Relaxed structures: Pnma ThSe2(101) on P63/mmc MoSe2(0001)

2 cells of ThSe2(101) on 11 of MoSe2(0001), with [010] along [5-4-10]; the film is strained by +2.5% and −3.1% in the plane and +0.4% along its normal. The learned potential PET-MAD placed the film on the substrate, for up to three pairs of terminations. DFT then relaxed up to 6 Å on each side of the interface, with the rest of the substrate held and the rest of the film rigid, and the same atoms of each slab alone.

The interface (44 Mo, 152 Se and 32 Th atoms), relaxed in r2SCAN+rVV10:
228
Lattice="-1.655 8.5995 0 -11.5849 -2.8665 0 0 0 64.8" pbc="T T F"
Se -9.925 -1.911 6.575
Se -11.58 0.955 6.575
Se -8.27 0.955 6.575
Se -4.96 0.955 6.575
Se -1.65 0.955 6.575
Se -9.925 3.822 6.575
Se -6.615 3.822 6.575
Se -3.305 3.822 6.575
Se -8.27 6.688 6.575
Se -4.96 6.688 6.575
Se -1.65 6.688 6.575
Mo -11.582 -0.956 8.23
Mo -8.272 -0.956 8.23
Mo -4.962 -0.956 8.23
Mo -9.927 1.91 8.23
Mo -6.617 1.91 8.23
Mo -3.307 1.91 8.23
Mo -11.582 4.777 8.23
Mo -8.272 4.777 8.23
Mo -4.962 4.777 8.23
Mo -1.652 4.777 8.23
Mo -3.307 7.643 8.23
Se -9.928 -1.912 9.879
Se -11.582 0.954 9.879
Se -8.273 0.954 9.879
Se -4.963 0.954 9.879
Se -1.653 0.954 9.879
Se -9.928 3.821 9.879
Se -6.617 3.821 9.879
Se -3.308 3.821 9.879
Se -8.273 6.687 9.879
Se -4.963 6.687 9.879
Se -1.653 6.687 9.879
Se -11.585 -0.955 13.164
Se -8.275 -0.956 13.164
Se -4.965 -0.955 13.164
Se -9.93 1.911 13.164
Se -6.62 1.911 13.164
Se -3.31 1.911 13.164
Se -11.585 4.777 13.164
Se -8.275 4.778 13.164
Se -4.965 4.777 13.164
Se -1.655 4.777 13.164
Se -3.31 7.644 13.164
Mo -9.93 -1.911 14.823
Mo -11.585 0.956 14.823
Mo -8.275 0.956 14.823
Mo -4.965 0.956 14.823
Mo -1.655 0.956 14.823
Mo -9.93 3.822 14.823
Mo -6.62 3.822 14.823
Mo -3.31 3.822 14.823
Mo -8.275 6.689 14.823
Mo -4.965 6.689 14.823
Mo -1.655 6.689 14.823
Se -11.585 -0.955 16.482
Se -8.275 -0.956 16.482
Se -4.965 -0.955 16.482
Se -9.93 1.911 16.482
Se -6.62 1.911 16.482
Se -3.31 1.911 16.482
Se -11.585 4.777 16.482
Se -8.275 4.778 16.482
Se -4.965 4.777 16.482
Se -1.655 4.777 16.482
Se -3.31 7.644 16.482
Se -9.93 -1.911 19.727
Se -11.585 0.956 19.727
Se -8.275 0.956 19.727
Se -4.965 0.956 19.727
Se -1.655 0.956 19.727
Se -9.93 3.822 19.727
Se -6.62 3.822 19.727
Se -3.31 3.822 19.727
Se -8.275 6.689 19.727
Se -4.965 6.689 19.727
Se -1.655 6.689 19.727
Mo -11.585 -0.955 21.386
Mo -8.275 -0.956 21.386
Mo -4.965 -0.955 21.386
Mo -9.93 1.911 21.386
Mo -6.62 1.911 21.386
Mo -3.31 1.911 21.386
Mo -11.585 4.777 21.386
Mo -8.275 4.778 21.386
Mo -4.965 4.777 21.386
Mo -1.655 4.777 21.386
Mo -3.31 7.644 21.386
Se -9.93 -1.911 23.045
Se -11.585 0.956 23.045
Se -8.275 0.956 23.045
Se -4.965 0.956 23.045
Se -1.655 0.956 23.045
Se -9.93 3.822 23.045
Se -6.62 3.822 23.045
Se -3.31 3.822 23.045
Se -8.275 6.689 23.045
Se -4.965 6.689 23.045
Se -1.655 6.689 23.045
Se -11.59 -0.952 26.302
Se -8.283 -0.948 26.289
Se -4.964 -0.949 26.284
Se -9.935 1.909 26.294
Se -6.622 1.914 26.291
Se -3.309 1.91 26.297
Se -11.593 4.782 26.293
Se -8.282 4.781 26.282
Se -4.96 4.776 26.283
Se -1.653 4.78 26.298
Se -3.303 7.652 26.293
Mo -9.938 3.824 27.941
Mo -6.622 3.831 27.94
Mo -3.31 3.822 27.949
Mo -8.28 6.695 27.936
Mo -4.959 6.688 27.933
Mo -9.932 -1.908 27.952
Mo -11.587 0.959 27.958
Mo -8.278 0.96 27.95
Mo -4.967 0.958 27.95
Mo -1.659 0.957 27.959
Mo -1.657 6.69 27.955
Se -11.585 -0.954 29.612
Se -8.274 -0.952 29.604
Se -4.957 -0.966 29.584
Se -9.929 1.918 29.61
Se -6.623 1.927 29.599
Se -3.318 1.914 29.616
Se -11.584 4.78 29.608
Se -8.287 4.786 29.582
Se -4.963 4.783 29.594
Se -1.66 4.779 29.613
Se -3.316 7.641 29.61
Se -6.169 0.039 32.686
Se -6.892 4.35 32.663
Th -5.826 2.32 34.293
Th -6.653 6.631 34.294
Se -3.077 0.783 34.474
Se -3.882 5.101 34.485
Se -11.235 -1.291 35.199
Se -12.052 3.008 35.199
Th -1.968 3.317 35.92
Th -2.794 7.611 35.918
Se -6.836 -0.125 36.005
Se -7.668 4.179 35.985
Se -4.716 2.614 37.016
Se -5.544 6.912 37.018
Th -9.261 -0.825 37.401
Th -10.087 3.476 37.399
Se -11.442 0.951 37.844
Se -12.27 5.251 37.843
Se -2.083 0.954 38.379
Se -2.909 5.253 38.379
Th -5.219 0.275 38.696
Se -8.028 1.737 38.718
Th -6.049 4.573 38.694
Se -8.856 6.03 38.718
Se -10.171 -0.99 40.296
Se -10.998 3.31 40.296
Th -1.45 3.291 40.273
Th -2.278 7.591 40.273
Se -4.507 2.641 40.642
Se -5.335 6.94 40.642
Se -6.71 -0.185 41.211
Se -7.538 4.115 41.211
Th -8.971 1.588 41.724
Th -9.798 5.888 41.724
Se -1.865 1.005 42.03
Se -2.693 5.305 42.03
Se -11.568 0.869 42.855
Se -12.395 5.169 42.855
Th -4.468 0.281 43.158
Th -5.295 4.581 43.158
Se -6.729 2.058 43.67
Se -7.557 6.358 43.67
Se -8.93 -0.764 44.243
Se -9.757 3.536 44.243
Th -0.401 1.449 44.612
Se -3.269 2.865 44.582
Th -1.228 5.749 44.612
Se -4.096 7.165 44.582
Th -8.258 1.607 46.132
Th -9.085 5.906 46.132
Se -5.394 0.192 46.155
Se -6.221 4.492 46.155
Se -11.315 0.956 46.501
Se -12.143 5.256 46.501
Se -1.933 0.997 47.07
Se -2.761 5.297 47.07
Th -4.194 2.77 47.583
Th -5.021 7.07 47.583
Se -8.673 -0.679 47.889
Se -9.5 3.62 47.889
Se -6.79 2.051 48.714
Se -7.618 6.351 48.714
Th -11.276 -1.403 49.017
Th -12.103 2.897 49.017
Se -1.952 3.24 49.529
Se -2.78 7.54 49.529
Se -4.152 0.418 50.102
Se -4.98 4.718 50.102
Se -10.076 1.18 50.441
Se -10.904 5.48 50.441
Th -7.208 -0.235 50.471
Th -8.036 4.064 50.471
Se -0.661 1.306 52.047
Th -3.438 2.784 52.04
Se -1.488 5.606 52.047
Th -4.266 7.084 52.04
Se -6.59 2.099 52.362
Se -7.418 6.399 52.362
Se -8.835 -0.782 52.885
Se -9.663 3.518 52.885
Th -11.006 0.992 53.345
Th -11.833 5.292 53.345
Se -3.945 0.442 53.734
Se -4.772 4.742 53.734
Th -6.722 -0.241 54.785
Se -1.815 3.184 54.837
Th -7.549 4.059 54.785
Se -2.643 7.484 54.837
Se -9.038 1.489 55.576
Se -9.865 5.788 55.576
Se -5.626 2.279 56.252
Se -6.453 6.578 56.252
Th -2.889 0.78 56.528
Th -3.717 5.08 56.528
Se -2.716 3.04 58.218
Se -3.544 7.339 58.218

The strained slab of Pnma ThSe2(101) alone (64 Se and 32 Th atoms), relaxed in r2SCAN+rVV10:
96
Lattice="-1.655 8.5995 0 -11.5849 -2.8665 0 0 0 40.32" pbc="T T F"
Se -5.987 0.01 7.358
Se -6.815 4.31 7.358
Th -5.814 2.27 9.029
Th -6.642 6.57 9.029
Se -3.063 0.802 9.298
Se -3.89 5.102 9.298
Se -11.242 -1.293 10.005
Se -12.069 3.007 10.005
Se -6.866 -0.147 10.724
Th -1.985 3.311 10.724
Se -7.693 4.152 10.724
Th -2.813 7.611 10.724
Se -4.749 2.599 11.791
Se -5.577 6.899 11.791
Th -9.269 -0.828 12.179
Th -10.096 3.471 12.179
Se -11.449 0.948 12.641
Se -12.277 5.248 12.641
Se -2.102 0.946 13.175
Se -2.93 5.246 13.175
Th -5.237 0.264 13.466
Se -8.034 1.729 13.496
Th -6.064 4.563 13.466
Se -8.861 6.028 13.496
Se -10.188 -0.997 15.084
Se -11.016 3.303 15.084
Th -1.468 3.284 15.061
Th -2.295 7.584 15.061
Se -4.525 2.634 15.431
Se -5.353 6.933 15.431
Se -6.728 -0.192 15.999
Se -7.555 4.108 15.999
Th -8.988 1.581 16.512
Th -9.816 5.881 16.512
Se -1.883 0.998 16.818
Se -2.71 5.298 16.818
Se -11.585 0.862 17.643
Se -12.413 5.162 17.643
Th -4.486 0.274 17.946
Th -5.313 4.574 17.946
Se -6.747 2.051 18.458
Se -7.575 6.351 18.458
Se -8.947 -0.771 19.031
Se -9.775 3.529 19.031
Th -0.418 1.442 19.4
Se -3.286 2.858 19.37
Th -1.246 5.742 19.4
Se -4.114 7.158 19.37
Se -5.411 0.185 20.943
Th -8.275 1.6 20.92
Se -6.239 4.485 20.943
Th -9.103 5.899 20.92
Se -11.333 0.949 21.29
Se -12.16 5.249 21.29
Se -1.951 0.99 21.858
Se -2.778 5.29 21.858
Th -4.211 2.763 22.371
Th -5.039 7.063 22.371
Se -8.691 -0.686 22.677
Se -9.518 3.614 22.677
Se -6.808 2.044 23.502
Se -7.636 6.344 23.502
Th -11.293 -1.41 23.805
Th -12.121 2.89 23.805
Se -1.97 3.233 24.317
Se -2.797 7.533 24.317
Se -4.17 0.411 24.89
Se -4.997 4.711 24.89
Se -10.094 1.174 25.23
Se -10.921 5.473 25.23
Th -7.226 -0.242 25.259
Th -8.053 4.057 25.259
Se -0.678 1.3 26.835
Th -3.456 2.777 26.828
Se -1.506 5.599 26.835
Th -4.283 7.077 26.828
Se -6.608 2.092 27.15
Se -7.435 6.392 27.15
Se -8.853 -0.789 27.673
Se -9.681 3.511 27.673
Th -11.024 0.985 28.134
Th -11.851 5.285 28.134
Se -3.962 0.435 28.522
Se -4.79 4.735 28.522
Th -6.74 -0.248 29.574
Se -1.833 3.177 29.625
Th -7.567 4.052 29.574
Se -2.66 7.477 29.625
Se -9.055 1.482 30.364
Se -9.883 5.781 30.364
Se -5.643 2.272 31.04
Se -6.471 6.572 31.04
Th -2.907 0.773 31.316
Th -3.734 5.073 31.316
Se -2.734 3.033 33.006
Se -3.561 7.333 33.006
